Relaxed structures from a DFT study of Ir(CF3C(O)CC(CF3)O)(CO)2 adsorbed on Ir(211)

They can include metastable forms and reference structures, such as a clean host or a free molecule. Learned potentials proposed many of the starting structures, and made any amorphous part.

A slab (C7F6Ir121O4), relaxed in rev-vdW-DF2 with the first 60 atoms held:
138
Lattice="13.643 0 0 -2.7286 13.3674 0 0 0 25" pbc="T T F"
Ir 6.822 0 6
Ir -0.273 1.337 6
Ir 6.276 2.674 6
Ir -0.819 4.01 6
Ir 5.73 5.347 6
Ir -1.364 6.684 6
Ir 5.184 8.02 6
Ir -1.91 9.357 6
Ir 4.639 10.694 6
Ir -2.456 12.031 6
Ir 2.183 0.446 6.788
Ir 8.732 1.782 6.788
Ir 1.637 3.119 6.788
Ir 8.186 4.456 6.788
Ir 1.091 5.792 6.788
Ir 7.64 7.129 6.788
Ir 0.546 8.466 6.788
Ir 7.094 9.803 6.788
Ir 0 11.139 6.788
Ir 6.549 12.476 6.788
Ir 11.187 0.891 7.575
Ir 4.093 2.228 7.575
Ir 10.642 3.565 7.575
Ir 3.547 4.901 7.575
Ir 10.096 6.238 7.575
Ir 3.002 7.575 7.575
Ir 9.55 8.912 7.575
Ir 2.456 10.248 7.575
Ir 9.004 11.585 7.575
Ir 1.91 12.922 7.575
Ir 0 0 8.363
Ir 6.549 1.337 8.363
Ir -0.546 2.674 8.363
Ir 6.003 4.01 8.363
Ir -1.091 5.347 8.363
Ir 5.457 6.684 8.363
Ir -1.637 8.02 8.363
Ir 4.912 9.357 8.363
Ir -2.183 10.694 8.363
Ir 4.366 12.031 8.363
Ir 9.004 0.446 9.151
Ir 1.91 1.782 9.151
Ir 8.459 3.119 9.151
Ir 1.364 4.456 9.151
Ir 7.913 5.792 9.151
Ir 0.819 7.129 9.151
Ir 7.367 8.466 9.151
Ir 0.273 9.803 9.151
Ir 6.822 11.139 9.151
Ir -0.273 12.476 9.151
Ir 4.366 0.891 9.938
Ir 10.914 2.228 9.938
Ir 3.82 3.565 9.938
Ir 10.369 4.901 9.938
Ir 3.274 6.238 9.938
Ir 9.823 7.575 9.938
Ir 2.729 8.912 9.938
Ir 9.277 10.248 9.938
Ir 2.183 11.585 9.938
Ir 8.732 12.922 9.938
Ir 13.34 1.331 10.729
Ir 6.253 2.669 10.716
Ir 12.795 4 10.718
Ir 5.708 5.343 10.718
Ir 12.248 6.672 10.716
Ir 5.161 8.016 10.719
Ir 11.709 9.342 10.701
Ir 4.612 10.69 10.716
Ir 11.165 12.026 10.729
Ir 4.072 13.365 10.713
Ir 2.143 0.432 11.476
Ir 8.704 1.777 11.453
Ir 1.599 3.107 11.458
Ir 8.155 4.454 11.458
Ir 1.053 5.78 11.451
Ir 7.61 7.128 11.454
Ir 0.51 8.456 11.455
Ir 7.065 9.797 11.451
Ir -0.036 11.14 11.475
Ir 6.511 12.472 11.453
Ir 11.195 0.857 12.305
Ir 4.096 2.226 12.256
Ir 10.645 3.569 12.27
Ir 3.552 4.902 12.254
Ir 10.096 6.273 12.306
Ir 3.008 7.569 12.254
Ir 9.547 8.924 12.287
Ir 2.459 10.249 12.253
Ir 8.995 11.586 12.266
Ir 1.885 12.92 12.266
Ir 13.625 0.014 13.138
Ir 6.533 1.34 13.14
Ir 13.095 2.672 13.143
Ir 6.004 4.017 13.14
Ir -1.091 5.344 13.136
Ir 5.448 6.675 13.146
Ir -1.622 8.022 13.106
Ir 4.917 9.352 13.143
Ir -2.167 10.668 13.101
Ir 4.345 12.04 13.147
Ir 6.744 11.153 13.749
Ir 8.96 0.453 13.77
Ir 1.905 1.797 13.788
Ir 8.424 3.116 13.775
Ir 1.345 4.451 13.781
Ir 7.901 5.802 13.785
Ir 0.808 7.116 13.779
Ir 7.337 8.437 13.768
Ir 0.29 9.764 13.778
Ir -0.264 12.447 13.964
Ir 4.307 0.918 14.505
Ir 10.794 2.234 14.508
Ir 3.729 3.559 14.502
Ir 10.266 4.859 14.507
Ir 3.18 6.213 14.501
Ir 2.659 8.873 14.5
Ir 9.125 10.232 14.546
Ir 2.17 11.536 14.505
Ir 9.797 7.572 14.576
Ir 8.616 12.923 14.601
Ir 11.139 11.988 15.476
C -0.544 11.937 15.947
O 10.565 8.157 16.431
C 9.943 10.497 16.398
O 8.187 12.225 16.495
C 8.57 10.956 16.616
C 10.861 13.261 16.817
O 0.162 11.795 16.886
C 10.558 9.308 16.954
F 6.332 10.265 17.047
F 7.916 8.839 17.536
C 7.6 10.157 17.492
O 13.438 0.704 17.621
F -1.003 9.154 18.088
C 11.328 9.396 18.285
F 7.639 10.628 18.76
F 11.193 10.616 18.844
F 10.856 8.48 19.154

A slab (C7F6Ir121O4), relaxed in rev-vdW-DF2 with the first 60 atoms held:
138
Lattice="13.643 0 0 -2.7286 13.3674 0 0 0 25" pbc="T T F"
Ir 6.822 0 6
Ir -0.273 1.337 6
Ir 6.276 2.674 6
Ir -0.819 4.01 6
Ir 5.73 5.347 6
Ir -1.364 6.684 6
Ir 5.184 8.02 6
Ir -1.91 9.357 6
Ir 4.639 10.694 6
Ir -2.456 12.031 6
Ir 2.183 0.446 6.788
Ir 8.732 1.782 6.788
Ir 1.637 3.119 6.788
Ir 8.186 4.456 6.788
Ir 1.091 5.792 6.788
Ir 7.64 7.129 6.788
Ir 0.546 8.466 6.788
Ir 7.094 9.803 6.788
Ir 0 11.139 6.788
Ir 6.549 12.476 6.788
Ir 11.187 0.891 7.575
Ir 4.093 2.228 7.575
Ir 10.642 3.565 7.575
Ir 3.547 4.901 7.575
Ir 10.096 6.238 7.575
Ir 3.002 7.575 7.575
Ir 9.55 8.912 7.575
Ir 2.456 10.248 7.575
Ir 9.004 11.585 7.575
Ir 1.91 12.922 7.575
Ir 0 0 8.363
Ir 6.549 1.337 8.363
Ir -0.546 2.674 8.363
Ir 6.003 4.01 8.363
Ir -1.091 5.347 8.363
Ir 5.457 6.684 8.363
Ir -1.637 8.02 8.363
Ir 4.912 9.357 8.363
Ir -2.183 10.694 8.363
Ir 4.366 12.031 8.363
Ir 9.004 0.446 9.151
Ir 1.91 1.782 9.151
Ir 8.459 3.119 9.151
Ir 1.364 4.456 9.151
Ir 7.913 5.792 9.151
Ir 0.819 7.129 9.151
Ir 7.367 8.466 9.151
Ir 0.273 9.803 9.151
Ir 6.822 11.139 9.151
Ir -0.273 12.476 9.151
Ir 4.366 0.891 9.938
Ir 10.914 2.228 9.938
Ir 3.82 3.565 9.938
Ir 10.369 4.901 9.938
Ir 3.274 6.238 9.938
Ir 9.823 7.575 9.938
Ir 2.729 8.912 9.938
Ir 9.277 10.248 9.938
Ir 2.183 11.585 9.938
Ir 8.732 12.922 9.938
Ir 13.345 1.332 10.71
Ir 6.252 2.671 10.717
Ir 12.802 4.003 10.715
Ir 5.704 5.347 10.728
Ir 12.258 6.683 10.72
Ir 5.157 8.011 10.732
Ir 11.708 9.36 10.71
Ir 4.614 10.686 10.72
Ir 11.16 12.029 10.713
Ir 4.069 13.362 10.719
Ir 2.147 0.441 11.443
Ir -0.029 11.133 11.446
Ir 8.695 1.779 11.457
Ir 1.598 3.117 11.476
Ir 8.149 4.451 11.461
Ir 1.062 5.782 11.495
Ir 7.612 7.123 11.461
Ir 0.514 8.453 11.473
Ir 7.06 9.789 11.463
Ir 6.511 12.466 11.455
Ir 1.916 12.916 12.25
Ir 11.188 0.887 12.257
Ir 4.098 2.243 12.259
Ir 10.642 3.572 12.271
Ir 3.543 4.911 12.271
Ir 10.094 6.242 12.262
Ir 2.982 7.578 12.305
Ir 9.562 8.907 12.268
Ir 2.467 10.234 12.277
Ir 9.009 11.58 12.267
Ir 6.539 1.329 13.139
Ir 13.077 2.65 13.115
Ir 6.007 4.016 13.142
Ir 12.536 5.316 13.085
Ir -1.642 8.041 13.112
Ir 4.906 9.35 13.137
Ir -2.185 10.701 13.13
Ir 4.368 12.024 13.143
Ir 10.905 13.363 13.135
Ir 5.45 6.679 13.152
Ir 8.976 0.444 13.776
Ir 1.889 1.754 13.767
Ir 8.441 3.112 13.783
Ir 1.352 4.4 13.797
Ir 7.904 5.788 13.794
Ir 7.362 8.45 13.789
Ir 0.237 9.852 13.763
Ir 6.802 11.131 13.779
Ir -0.306 12.483 13.771
Ir 0.775 7.18 13.917
Ir 4.27 0.864 14.493
Ir 10.812 2.192 14.504
Ir 3.779 3.495 14.507
Ir 10.291 4.856 14.529
Ir 2.666 8.95 14.546
Ir 9.172 10.253 14.506
Ir 2.086 11.618 14.491
Ir 8.622 12.903 14.501
Ir 3.154 6.172 14.576
Ir 9.77 7.577 14.605
Ir 12.284 6.595 15.517
O 1.08 4.482 15.805
C 0.749 6.866 15.999
C 1.672 5.657 16.166
C 10.758 7.764 16.333
O 1.94 8.897 16.474
C 1.087 8.032 16.818
C 12.138 5.342 16.894
F 3.306 4.44 17.409
O 10.604 8.233 17.404
C 2.402 5.448 17.503
O 12.062 4.561 17.737
F 3.07 6.561 17.901
F -0.402 9.411 18.015
C 0.435 8.36 18.179
F 1.541 5.117 18.491
F -0.261 7.329 18.685
F 1.376 8.714 19.072

A slab (C7F6Ir121O4), relaxed in rev-vdW-DF2 with the first 60 atoms held:
138
Lattice="13.643 0 0 -2.7286 13.3674 0 0 0 25" pbc="T T F"
Ir 6.822 0 6
Ir -0.273 1.337 6
Ir 6.276 2.674 6
Ir -0.819 4.01 6
Ir 5.73 5.347 6
Ir -1.364 6.684 6
Ir 5.184 8.02 6
Ir -1.91 9.357 6
Ir 4.639 10.694 6
Ir -2.456 12.031 6
Ir 2.183 0.446 6.788
Ir 8.732 1.782 6.788
Ir 1.637 3.119 6.788
Ir 8.186 4.456 6.788
Ir 1.091 5.792 6.788
Ir 7.64 7.129 6.788
Ir 0.546 8.466 6.788
Ir 7.094 9.803 6.788
Ir 0 11.139 6.788
Ir 6.549 12.476 6.788
Ir 11.187 0.891 7.575
Ir 4.093 2.228 7.575
Ir 10.642 3.565 7.575
Ir 3.547 4.901 7.575
Ir 10.096 6.238 7.575
Ir 3.002 7.575 7.575
Ir 9.55 8.912 7.575
Ir 2.456 10.248 7.575
Ir 9.004 11.585 7.575
Ir 1.91 12.922 7.575
Ir 0 0 8.363
Ir 6.549 1.337 8.363
Ir -0.546 2.674 8.363
Ir 6.003 4.01 8.363
Ir -1.091 5.347 8.363
Ir 5.457 6.684 8.363
Ir -1.637 8.02 8.363
Ir 4.912 9.357 8.363
Ir -2.183 10.694 8.363
Ir 4.366 12.031 8.363
Ir 9.004 0.446 9.151
Ir 1.91 1.782 9.151
Ir 8.459 3.119 9.151
Ir 1.364 4.456 9.151
Ir 7.913 5.792 9.151
Ir 0.819 7.129 9.151
Ir 7.367 8.466 9.151
Ir 0.273 9.803 9.151
Ir 6.822 11.139 9.151
Ir -0.273 12.476 9.151
Ir 4.366 0.891 9.938
Ir 10.914 2.228 9.938
Ir 3.82 3.565 9.938
Ir 10.369 4.901 9.938
Ir 3.274 6.238 9.938
Ir 9.823 7.575 9.938
Ir 2.729 8.912 9.938
Ir 9.277 10.248 9.938
Ir 2.183 11.585 9.938
Ir 8.732 12.922 9.938
Ir 6.792 0.001 10.712
Ir 13.348 1.327 10.715
Ir 6.246 2.668 10.716
Ir 12.805 4.008 10.717
Ir 5.703 5.339 10.717
Ir 12.256 6.681 10.721
Ir 5.163 8.001 10.691
Ir 11.709 9.352 10.721
Ir 4.607 10.697 10.725
Ir 11.176 12.025 10.713
Ir 2.159 0.431 11.459
Ir 8.695 1.773 11.455
Ir 1.606 3.119 11.454
Ir 8.149 4.447 11.454
Ir 1.054 5.809 11.493
Ir 7.61 7.124 11.456
Ir 0.518 8.453 11.498
Ir 7.044 9.801 11.472
Ir -0.02 11.125 11.46
Ir 6.51 12.466 11.469
Ir 11.193 0.888 12.26
Ir 4.098 2.228 12.28
Ir 10.646 3.566 12.258
Ir 3.551 4.93 12.284
Ir 10.101 6.239 12.262
Ir 3.003 7.595 12.268
Ir 9.556 8.918 12.264
Ir 2.443 10.263 12.277
Ir 8.998 11.581 12.261
Ir 1.925 12.906 12.277
Ir 6.552 1.329 13.128
Ir 13.089 2.658 13.136
Ir 6.003 4.013 13.137
Ir 12.53 5.328 13.125
Ir 5.472 6.688 13.102
Ir 12 8.023 13.134
Ir 4.916 9.333 13.099
Ir 10.89 13.362 13.133
Ir 11.457 10.695 13.153
Ir 4.378 12.041 13.153
Ir 8.997 0.469 13.787
Ir 1.877 1.762 13.776
Ir 8.44 3.12 13.782
Ir 1.337 4.416 13.765
Ir 7.899 5.785 13.785
Ir 7.37 8.45 13.79
Ir 0.25 9.804 13.781
Ir -0.311 12.479 13.77
Ir 0.779 7.102 13.852
Ir 6.797 11.125 13.861
Ir 4.26 0.908 14.503
Ir 10.822 2.216 14.504
Ir 3.711 3.524 14.498
Ir 10.274 4.883 14.506
Ir 9.734 7.548 14.506
Ir 9.189 10.223 14.509
Ir 8.631 12.904 14.506
Ir 3.203 6.179 14.576
Ir 2.685 8.908 14.556
Ir 2.078 11.578 14.686
Ir 4.587 10.658 15.364
O 0.761 7.016 15.901
C 3.09 7.66 16.148
C 2.001 6.665 16.318
C 1.6 11.741 16.474
O 4.932 9.062 16.729
C 4.831 11.973 16.663
C 4.321 7.965 16.855
F 0.849 4.757 17.131
F 5.375 5.839 17.223
C 1.849 5.614 17.436
O 4.983 12.814 17.442
F 2.957 4.868 17.634
O 1.301 11.816 17.588
C 5.072 7.009 17.826
F 6.223 7.56 18.239
F 1.532 6.215 18.607
F 4.317 6.762 18.917
